Relaxed crystal structures

TiW3B4 (Pmm2), relaxed in r2SCAN:
{"group": "Pmm2", "cell": {"a": 3.08, "b": 3.18, "c": 8.396}, "sites": [["Ti", "1a", 0, 0, 0], ["W", "1b", 0, 0.5, 0.4974], ["W", "1c", 0.5, 0, 0.289], ["W", "1d", 0.5, 0.5, 0.7898], ["B", "1a", 0, 0, 0.7085], ["B", "1b", 0, 0.5, 0.2022], ["B", "1c", 0.5, 0, 0.5831], ["B", "1d", 0.5, 0.5, 0.0817]]}

TiW3B4 (Amm2), relaxed in r2SCAN:
{"group": "Amm2", "cell": {"a": 6.162, "b": 3.171, "c": 8.406}, "sites": [["Ti", "2a", 0, 0, 0], ["W", "2b", 0.5, 0, 1.0031], ["W", "4c", 0.2495, 0, 0.2933], ["B", "2a", 0, 0, 0.7055], ["B", "2b", 0.5, 0, 0.7099], ["B", "4c", 0.2466, 0, 0.5846]]}
